Relaxed structures from a DFT study of an O vacancy near the interface of amorphous SiO2 on amorphous InGaZnO4

They can include metastable forms and reference structures, such as a clean host or a free molecule. Learned potentials proposed many of the starting structures, and made any amorphous part.

A periodic cell (Ga20In20O149Si35Zn20), relaxed in HSE06:
244
Lattice="11 0 0 0 11 0 0 0 26.3236" pbc="T T T"
Si 9.345 10.139 0.051
O 7.662 10.012 0.202
O 9.799 0.611 0.336
O 6.726 1.933 0.436
Zn 0.493 5.837 0.49
O 1.585 7.543 0.527
Zn 8.861 2.189 0.551
O 4.662 3.814 0.572
Ga 6.286 0.187 0.719
O 2.158 2.55 0.67
O 2.215 10.503 0.812
O 9.597 6.101 0.896
In 5.435 5.831 0.966
O 6.692 7.483 1.107
O 10.076 9.116 1.103
In 8.711 7.659 1.756
Zn 2.959 3.932 1.936
Ga 0.917 8.77 1.905
O 9.03 3.358 2.066
O 1.045 4.814 2.145
In 1.898 1.071 2.158
O 6.001 10.786 2.472
O 4.246 5.472 2.676
Ga 10.659 3.702 2.786
Zn 4.561 9.426 2.762
O 2.71 8.512 2.864
O 10.926 7.573 3.107
O 0.722 10.33 3.061
O 0.376 2.077 3.19
O 5.901 2.846 3.166
Zn 7.793 2.69 3.34
O 3.055 2.577 3.38
O 3.489 10.977 3.399
O 8.155 8.652 3.454
O 6.963 5.543 3.676
Zn 7.504 10.417 3.743
Ga 5.449 4.507 3.779
Zn 3.595 7.03 3.803
Zn 0.774 5.979 3.851
In 5.046 1.194 4.028
O 8.498 1.04 4.085
Ga 2.173 9.92 4.146
Zn 6.815 7.397 4.332
O 10.312 4.618 4.423
O 5.103 8.261 4.356
In 10.562 0.715 4.53
In 9.825 8.204 4.794
O 2.338 6.184 4.981
Ga 2.49 2.233 5.109
O 1.604 0.622 5.338
In 8.362 5.056 5.313
O 6.315 10.945 5.265
O 7.267 3.31 5.533
O 4.724 4.656 5.469
O 8.281 7.059 5.604
O 9.967 10.041 5.598
O 2.162 9.05 5.695
O 4.176 1.879 5.818
Zn 5.414 9.337 6.059
In 7.901 1.335 6.244
O 10.044 1.952 6.208
O 1.803 3.59 6.191
Zn 10.814 3.75 6.235
O 0.044 7.088 6.152
Ga 3.087 4.986 6.313
Ga 1.777 7.524 6.58
Ga 5.66 3.648 6.744
O 9.417 4.897 7.232
O 4.094 10.206 7.245
In 1.902 10.544 7.209
Ga 4.521 1.01 7.532
O 6.12 1.963 7.464
O 2.876 6.371 7.491
Zn 9.835 9.991 7.516
Ga 10.029 6.646 7.637
O 6.139 8.346 7.641
O 6.565 4.996 7.74
O 7.923 10.813 7.84
O 3.942 3.904 7.891
O 2.76 1.259 8.146
O 9.216 8.213 8.086
Zn 10.375 1.738 8.233
O 0.212 0.014 8.335
O 1.668 8.652 8.292
O 8.527 2.32 8.378
Ga 2.399 2.995 8.491
Ga 7.581 9.035 8.525
Ga 7.915 4.048 8.635
Zn 5.803 6.645 8.568
O 0.579 3.274 8.752
O 0.335 6.185 8.9
Ga 7.024 1.251 9.153
O 5.234 0.483 9.345
In 4.444 9.584 9.289
In 2.302 6.922 9.485
O 4.344 7.616 9.623
Ga 10.786 4.645 9.724
Zn 4.838 3.958 9.843
O 6.618 3.206 9.862
O 8.95 4.894 9.927
Zn 0.898 9.586 9.991
O 3.142 2.925 10.281
O 6.374 6.239 10.534
O 3.562 5.477 10.599
O 2.826 10.149 10.57
O 7.685 0.692 10.796
In 8.325 9.649 10.893
O 10.352 10.32 10.881
In 3.048 1.062 11.089
O 1.454 7.953 11.195
Ga 7.984 5.788 11.299
O 0.573 4.9 11.368
Ga 4.798 6.686 11.417
O 9.744 2.472 11.455
Zn 2.412 4.221 11.569
In 7.673 2.581 11.708
O 9.075 7.152 11.784
Ga 10.565 0.862 11.864
O 1.253 1.59 12.053
O 4.702 8.392 12.205
O 5.683 2.429 12.349
In 0.164 6.838 12.414
Zn 10.543 3.768 12.648
O 7.604 4.521 12.569
O 7.6 9.449 12.836
In 2.715 8.784 12.884
O 3.593 1.062 13.117
O 4.599 5.619 13.126
O 9.956 0.002 13.449
O 2.5 4.084 13.503
O 2.208 6.752 13.471
Si 5.115 1.476 13.555
Zn 8.557 7.889 13.574
Ga 5.772 9.147 13.574
O 5.932 0.073 13.679
O 10.269 5.417 13.694
Zn 7.923 0.171 13.762
O 10.456 8.341 13.76
O 1.407 10.096 13.79
In 6.026 4.135 13.936
O 8.226 2.054 14.046
Si 3.16 5.526 13.956
In 1.902 2.017 14.064
O 10.864 2.64 14.196
Si 10.868 9.843 14.182
O 6.716 7.748 14.462
O 4.108 9.166 14.61
O 5.146 2.474 14.798
Si 9.464 2.5 15.01
Si 9.79 5.391 15.232
O 6.397 5.272 15.533
O 3.462 5.574 15.538
O 8.704 6.593 15.459
O 9.099 3.978 15.582
Si 7.058 6.689 15.657
O 10.406 10.002 15.746
O 2.153 1.959 16.025
O 0.086 5.623 16.151
Si 4.097 9.66 16.16
O 9.738 1.514 16.257
O 5.404 10.591 16.323
O 7.926 10.735 16.5
O 2.776 10.464 16.596
Si 9.531 10.975 16.686
O 4.427 3.696 17.121
Si 3.632 5.076 17.069
O 6.71 7.335 17.093
Si 2.505 0.958 17.202
O 4.297 8.436 17.176
Si 6.549 0.162 17.279
O 6.348 1.756 17.459
O 2.131 4.938 17.683
Si 0.614 5.492 17.654
Si 5.327 7.451 17.924
Si 4.991 2.486 17.997
O 4.502 6.074 18.007
O 3.819 1.378 18.068
O 9.95 10.74 18.218
O 1.297 0.906 18.271
O 0.579 6.991 18.273
O 10.617 4.54 18.504
O 6.516 10.489 18.747
Si 10.936 0.7 19.077
O 10.101 2.065 19.299
O 5.802 8.032 19.369
O 5.366 3.055 19.472
O 2.61 8.106 19.589
Si 1.165 7.387 19.708
Si 10.354 3.576 19.768
Si 5.903 9.57 19.91
O 4.372 9.936 20.306
O 0.273 0.042 20.503
O 3.125 4.002 20.47
O 0.186 8.409 20.485
O 1.355 6.037 20.559
O 0.656 3.535 20.712
Si 4.704 3.83 20.703
O 9.102 4.11 20.669
Si 3.348 8.819 20.844
O 5.275 5.337 20.886
Si 1.78 4.593 21.106
Si 0.635 9.722 21.333
O 6.742 9.775 21.261
O 4.054 7.651 21.73
O 2.209 9.588 21.691
O 4.948 2.999 22.066
Si 5.024 6.407 22.067
Si 8.814 3.977 22.252
O 6.483 6.97 22.413
O 7.529 3.055 22.528
O 1.925 4.778 22.697
O 10.875 9.78 22.735
O 8.905 8.05 22.807
Si 6.797 10.38 22.772
O 6.106 0.836 22.889
Si 6.116 2.433 23.014
O 10.152 3.429 22.964
O 8.546 5.425 22.985
O 8.384 10.631 23.038
Si 7.864 6.895 23.198
O 4.383 5.594 23.339
Si 9.45 9.477 23.374
O 6.173 9.373 23.842
Si 2.934 5.097 23.899
O 5.798 2.886 24.539
Si 10.581 3.461 24.525
O 0.753 2.378 24.762
O 2.988 3.722 24.764
O 2.392 6.37 24.763
O 7.604 6.932 24.806
O 9.665 9.425 24.962
O 3.002 0.956 25.074
O 10.918 4.947 25.112
O 2.862 9.118 25.07
O 9.148 3.204 25.279
Si 2.254 2.395 25.383
In 8.712 5.274 25.602
In 6.212 8.471 25.63
Si 2.79 7.619 25.723
Si 3.202 10.523 25.858
Si 5.959 3.249 26.103
O 4.336 7.321 26.21
O 6.891 4.582 26.31
O 4.809 10.353 26.282

A periodic cell (Ga40In40O299Si70Zn40, charge +2), relaxed in HSE06:
489
Lattice="11 11 0 -11 11 0 0 0 26.3236" pbc="T T T"
O -4.139 4.571 0.016
Si 9.345 10.137 0.047
O -6.269 10.322 0.042
O 4.746 10.302 0.048
Si -1.697 10.093 0.098
O -3.384 9.98 0.187
O 7.655 9.985 0.195
O -1.241 11.555 0.442
O 9.765 11.611 0.364
O -4.297 12.898 0.406
O 6.697 12.92 0.404
Zn 0.435 5.822 0.547
O 1.554 7.505 0.531
Zn 0.494 16.787 0.488
O 1.596 18.483 0.517
Zn -2.184 2.188 0.579
Zn -2.166 13.156 0.564
O -6.338 14.783 0.551
O 4.622 14.79 0.556
O 2.184 2.486 0.714
Ga -4.743 11.161 0.72
Ga 6.276 11.173 0.673
O 2.117 13.517 0.663
O -8.902 10.415 0.813
O 2.12 10.461 0.799
In -5.61 5.824 0.929
In 5.44 5.796 0.901
O -1.406 17.034 0.898
O -1.467 6.067 1.002
O 6.712 7.443 1.136
O -4.361 7.482 1.129
O -0.901 20.115 1.088
O -1.015 9.048 1.167
In -2.235 18.641 1.723
Zn 3.015 3.866 1.939
In -2.399 7.612 1.881
Ga 0.883 8.762 1.881
Zn 2.991 14.882 1.91
Ga 0.992 19.791 1.852
In 1.828 12.052 2.148
O -1.983 14.268 2.127
O -1.955 3.245 2.173
O 1.05 4.732 2.152
In -9.096 12.012 2.191
O 1.043 15.765 2.161
O 6.008 10.818 2.436
O -4.964 10.793 2.486
Zn 4.515 9.462 2.609
O 4.335 5.437 2.664
Zn -6.385 9.398 2.738
O 4.302 16.443 2.684
Ga -0.311 3.606 2.841
O 2.674 8.504 2.828
Ga -0.373 14.702 2.831
O -8.272 8.491 2.851
O -0.035 18.537 3.049
O -0.03 7.531 3.115
O -10.256 10.273 3.137
O 0.691 10.317 3.07
O -5.026 13.859 3.204
O 5.978 13.882 3.189
O 0.456 2.021 3.307
O -7.502 10.962 3.342
O 3.465 10.966 3.332
O 0.399 13.104 3.301
O 3.101 13.537 3.347
O -7.87 13.564 3.434
O 8.242 8.65 3.453
Zn 7.84 13.541 3.464
Zn -3.152 13.591 3.456
Zn 3.621 7.012 3.651
O -2.855 8.575 3.659
Zn 7.44 10.386 3.719
Zn 0.775 5.902 3.793
Ga -5.481 15.513 3.808
Ga 5.524 15.544 3.809
Zn 0.82 16.948 3.81
Zn 3.653 18.011 3.776
O -3.993 5.625 3.926
Zn -3.596 10.335 3.86
In 5.001 12.23 3.949
O -3.978 16.598 3.87
In -5.973 12.213 4.016
Ga 2.172 9.909 4.123
Zn 6.808 7.484 4.229
O 5.08 8.281 4.198
Ga -8.762 9.876 4.17
O -2.508 11.92 4.235
O 8.579 11.881 4.195
O -5.872 8.233 4.301
O -0.769 15.683 4.439
O -0.632 4.541 4.476
In -0.427 11.693 4.599
In -0.351 0.638 4.652
In -1.027 19.24 4.722
Zn -4.167 7.408 4.848
In -1.073 8.207 4.786
O 2.405 6.114 4.892
O 2.359 17.205 4.961
Ga 2.49 13.264 5.076
O 6.209 10.934 5.185
Ga -8.455 13.217 5.157
In -2.577 4.941 5.35
O -4.847 10.915 5.282
O 1.673 11.614 5.305
O -9.264 11.572 5.401
O -6.233 15.645 5.482
O 4.745 15.65 5.483
In -2.699 16.143 5.48
O 7.291 14.178 5.593
O -3.714 14.28 5.612
O -8.415 9.034 5.732
O 2.292 9.026 5.687
O -0.618 9.942 5.702
O -2.727 18.331 5.726
O -2.427 6.953 5.83
O 4.215 12.973 5.804
O -0.478 20.869 5.756
Zn 5.187 9.35 5.915
O -6.763 12.902 5.895
Zn -5.932 9.33 5.996
O 1.774 14.637 6.078
O 1.86 3.576 6.249
O 0.125 7.094 6.16
Zn -0.191 14.749 6.166
O 0.095 18.085 6.171
O -0.898 1.877 6.286
Zn -0.139 3.672 6.323
Ga 3.161 4.956 6.347
Ga 1.893 7.376 6.256
In 7.904 12.198 6.304
In -3.102 12.33 6.35
O -0.938 12.959 6.266
Ga 3.099 15.956 6.316
Ga 1.87 18.517 6.487
Ga 5.62 14.506 6.698
Ga -5.326 14.604 6.762
O -4.779 7.956 7.008
Ga 7.78 8.509 7.164
O 4.076 10.233 7.219
In 1.793 10.542 7.152
O -1.578 4.786 7.282
O 6.041 8.132 7.283
O 8.114 10.327 7.291
In -9.022 10.486 7.262
O -1.551 15.945 7.25
O 2.874 6.416 7.446
Ga -1.081 6.65 7.508
O -2.963 10.618 7.538
Ga 4.412 12.009 7.487
O 6.08 12.793 7.528
O 2.958 17.384 7.452
Zn -1.111 9.924 7.585
O -6.75 10.168 7.576
Ga -6.503 11.997 7.623
O -4.899 12.922 7.604
O -4.371 16.021 7.673
Ga -0.79 17.628 7.732
Zn -0.998 20.867 7.67
O -4.487 4.804 7.794
Ga -3.531 8.904 7.945
O -7.031 14.941 7.904
O 3.904 14.866 7.898
O 2.673 12.267 8.075
O -1.831 8.185 8.241
O -8.266 12.271 8.165
O 1.581 19.61 8.231
Zn -0.634 1.667 8.307
Zn -0.65 12.753 8.288
O -1.806 19.062 8.3
Zn -5.291 6.592 8.386
O 0.191 11.031 8.387
O 8.446 13.083 8.37
O -2.528 13.342 8.438
Ga 2.373 3.019 8.46
Zn 5.746 6.694 8.54
O -10.696 10.99 8.46
Ga -3.074 3.872 8.618
O 1.982 8.955 8.589
Ga 2.42 13.956 8.639
Ga -3.037 15.121 8.638
O 0.541 3.286 8.706
O 0.29 6.248 8.815
O 0.598 14.24 8.856
O 0.455 17.095 8.953
In 4.018 9.627 9.292
Ga 6.739 12.252 9.294
In 2.238 6.977 9.436
Ga -4.225 12.594 9.393
In 2.37 17.96 9.432
O -6.579 7.626 9.523
O 4.961 11.505 9.486
Ga -0.241 4.709 9.626
O 4.346 7.673 9.605
O -4.145 9.157 9.674
In -6.231 9.637 9.712
O -5.968 11.757 9.663
Zn 4.921 15.096 9.792
Ga -0.176 15.606 9.828
O -2.077 4.754 9.91
O 6.625 14.059 9.937
O -4.406 14.417 9.933
Zn -6.229 15.098 9.864
O -2.012 15.954 9.957
Zn 1.031 20.615 10.01
Zn 0.942 9.719 10.133
O -7.911 14.027 10.249
O 3.268 13.948 10.337
O -4.725 5.963 10.454
O -4.644 17.333 10.481
O 3.51 5.564 10.595
O 7.656 11.327 10.602
O 3.51 16.535 10.602
O -8.08 10.128 10.762
O -3.335 11.862 10.811
In -2.651 9.899 10.888
O -0.666 10.469 10.885
O -0.526 21.301 10.928
O 2.812 10.223 10.967
In -7.814 12.134 11.017
Ga -3.074 5.655 11.234
O 1.385 7.965 11.169
In 8.603 9.542 11.166
Ga -3.038 16.904 11.249
O 1.486 18.97 11.159
O 0.493 4.898 11.313
Ga -6.185 6.698 11.341
In 3.483 12.126 11.259
Ga 4.769 6.772 11.385
O 0.614 15.952 11.449
O -1.336 2.336 11.46
Zn 2.343 4.287 11.546
O -1.163 13.57 11.491
Zn 2.451 15.208 11.59
O -2.019 7.041 11.739
O -2.015 18.392 11.654
In 7.628 13.33 11.796
Ga -0.346 0.853 11.938
Ga -0.294 11.975 11.933
In -3.204 13.715 11.856
O 1.319 1.604 12.011
O -6.195 8.446 12.091
O 1.403 12.674 12.091
O 5.592 12.877 12.134
O 4.713 8.421 12.24
In 0.138 6.838 12.394
O -5.223 13.515 12.377
O -3.451 4.356 12.511
In 0.3 17.875 12.471
Zn -0.554 3.764 12.563
O -3.392 15.695 12.583
Zn -0.366 14.845 12.735
In -8.223 8.909 12.769
In 2.699 8.892 12.849
O -3.386 9.512 12.775
O 7.604 9.421 12.951
O 4.576 5.675 13.111
O -7.344 12.136 13.07
O 4.653 16.67 13.103
O 2.183 6.814 13.445
O 9.943 10.943 13.449
O -1.035 11.07 13.449
O 3.61 11.968 13.389
O 2.475 4.149 13.475
Zn -2.484 7.887 13.454
Ga -5.189 9.201 13.539
O 2.546 15.139 13.524
O 2.285 17.83 13.452
Si 5.171 12.357 13.63
Si -5.837 12.542 13.554
O -0.751 5.41 13.666
O -0.612 8.386 13.663
Ga 5.736 9.087 13.666
O -5.019 11.136 13.682
O -0.8 16.531 13.685
Zn -2.448 18.824 13.661
O -9.594 10.08 13.782
O 1.365 10.109 13.839
Zn -3.044 11.208 13.817
O -0.55 19.32 13.753
Si 3.132 5.594 13.941
O 5.968 10.98 13.939
In -5.026 15.231 13.93
Si 3.215 16.585 13.944
In 1.945 2.09 14.012
O 8.224 12.971 14.011
O -2.73 13.123 14.034
In 6.107 15.298 13.994
O -0.158 2.616 14.099
Zn 7.932 11.05 14.068
In 1.938 13.042 14.125
Si -0.175 9.856 14.175
O -0.099 13.69 14.238
Si -0.116 20.817 14.197
O -4.237 7.814 14.444
O 6.688 7.667 14.476
O -6.859 9.208 14.527
O 4.068 9.13 14.667
O 5.359 13.56 14.651
O -5.857 13.536 14.794
Si -1.534 2.48 14.951
Si -1.507 13.543 15.038
Si -1.219 5.384 15.21
Si -1.202 16.444 15.257
O -1.937 3.96 15.496
O 3.45 5.609 15.524
O -2.27 6.61 15.464
O 3.527 16.62 15.52
O -2.299 17.63 15.53
O -4.597 5.392 15.605
O -1.868 15.02 15.602
O -4.566 16.227 15.596
Si -3.894 6.798 15.685
O -0.679 9.978 15.726
Si -3.958 17.666 15.717
O -0.61 20.969 15.751
O -8.881 12.964 15.973
O 0.066 5.58 16.145
Si -6.908 9.665 16.101
O 2.158 13.012 16.089
O 0.129 16.656 16.124
O -1.256 1.497 16.202
Si 4.042 9.64 16.212
O -1.259 12.518 16.249
O -5.603 10.586 16.308
O 5.366 10.54 16.423
O -8.233 10.471 16.517
O 7.91 10.74 16.453
O -3.1 10.775 16.497
O 2.747 10.494 16.629
Si -1.493 10.981 16.69
Si 9.529 10.971 16.679
Si 3.686 16.092 17.045
Si 3.602 5.086 17.055
O 6.66 7.36 17.113
O -4.263 7.473 17.096
O -6.732 8.417 17.095
Si -8.521 11.955 17.143
O -6.623 14.696 17.082
O 4.468 14.695 17.065
O 4.216 8.414 17.23
Si 6.54 11.137 17.311
Si -4.482 11.182 17.28
Si 2.497 11.986 17.25
O -4.692 12.775 17.437
O 6.343 12.736 17.451
O 2.179 15.957 17.646
Si 0.659 16.503 17.634
O 2.107 4.943 17.67
Si 0.586 5.482 17.656
Si -5.676 7.496 17.899
O 4.487 6.049 18.015
Si 5.277 7.445 17.956
O -7.219 12.378 18.026
Si -6.054 13.497 17.969
Si 5.005 13.502 17.993
O 4.567 17.08 17.982
O 3.821 12.41 18.101
O -1.052 10.748 18.211
O 9.908 10.745 18.214
O -9.743 11.879 18.195
O 0.546 6.979 18.28
O 1.293 11.924 18.32
O 0.617 17.997 18.259
O -0.403 4.526 18.509
O -0.344 15.541 18.47
O -4.517 10.525 18.754
O 6.564 10.473 18.782
Si -0.072 0.693 19.057
Si -0.086 11.711 19.095
O -0.905 2.055 19.288
O -0.926 13.08 19.286
O 5.781 8.022 19.391
O -5.247 8.075 19.355
O -5.685 14.074 19.441
O 5.401 14.103 19.444
O 2.585 8.068 19.61
O 2.626 19.115 19.603
Si 1.126 7.375 19.722
Si -0.636 14.589 19.743
Si 1.184 18.387 19.706
Si -0.656 3.561 19.776
Si -5.114 9.6 19.925
Si 5.89 9.561 19.93
O 4.348 9.925 20.287
O -6.636 9.961 20.357
O 3.143 15.008 20.43
O 3.102 4.042 20.469
O 0.157 8.418 20.483
O -10.701 11.032 20.468
O 0.22 11.05 20.524
O 1.367 17.029 20.546
O 0.188 19.398 20.476
O 1.283 6.029 20.589
O 0.645 3.51 20.718
O -1.901 4.087 20.687
O 0.669 14.522 20.679
Si -6.321 14.846 20.687
Si 4.72 14.851 20.684
O -1.873 15.149 20.654
Si 3.325 8.81 20.846
O 5.269 5.345 20.887
Si -7.653 8.826 20.873
O 5.282 16.357 20.89
Si 1.747 4.589 21.12
Si 1.793 15.579 21.076
Si 0.608 9.725 21.341
O -4.247 9.769 21.265
O 6.697 9.756 21.3
Si 0.627 20.716 21.322
O 4.04 7.654 21.748
O -8.809 9.575 21.715
O 2.188 9.596 21.679
O -6.952 7.653 21.757
O -6.07 13.995 22.036
O 4.954 14 22.035
Si -5.981 6.408 22.084
Si 5.003 6.401 22.078
Si -2.186 14.982 22.23
Si -2.192 3.961 22.27
O -4.529 6.979 22.447
O 6.459 6.96 22.451
O 7.53 14.027 22.538
O -3.486 14.074 22.481
O 1.898 4.747 22.715
O 1.932 15.733 22.67
O -0.167 20.801 22.702
O -2.096 8.036 22.849
O -0.134 9.769 22.755
Si -4.211 10.377 22.778
Si 6.756 10.377 22.802
O -2.119 19.053 22.816
O -4.887 11.842 22.858
O 6.066 11.834 22.91
O -0.859 3.425 23.005
O -2.474 5.41 22.991
Si -4.891 13.437 22.975
Si 6.102 13.433 23.006
O -0.866 14.405 22.955
O -2.451 16.419 22.996
O -2.629 10.61 23.083
O 8.342 10.63 23.064
Si -3.141 6.879 23.214
Si -3.146 17.886 23.207
O 4.36 5.565 23.338
O 4.377 16.566 23.34
Si -1.55 9.465 23.412
Si 9.427 9.485 23.369
Si 2.92 5.051 23.907
O -4.878 9.4 23.854
O 6.127 9.387 23.89
Si 2.927 16.052 23.88
O -5.207 13.884 24.504
O 5.772 13.911 24.523
Si -0.432 14.409 24.515
Si -0.453 3.468 24.571
O 0.735 13.319 24.743
O 2.367 17.322 24.738
O 0.709 2.383 24.842
O 2.968 3.672 24.775
O 2.389 6.314 24.79
O -3.41 6.918 24.826
O 2.965 14.678 24.752
O -3.391 17.917 24.822
O -1.32 9.422 25.002
O -1.326 20.439 24.954
O -8.171 9.079 25.062
O 2.838 9.073 25.08
O -8.064 11.901 25.107
O 2.99 11.913 25.091
O -0.088 15.893 25.111
O -0.129 4.96 25.159
O -1.889 3.216 25.323
O -1.858 14.151 25.284
Si 2.227 2.359 25.415
Si 2.231 13.353 25.373
In 6.225 8.436 25.645
In -4.797 8.451 25.616
In -2.279 16.236 25.573
In -2.312 5.287 25.654
Si 2.767 7.576 25.733
Si 2.773 18.57 25.689
Si -7.862 10.467 25.881
Si 3.151 10.478 25.874
Si -5.044 14.216 26.071
Si 5.93 14.242 26.09
O -6.671 7.286 26.154
O 4.323 7.302 26.233
O -4.103 15.546 26.29
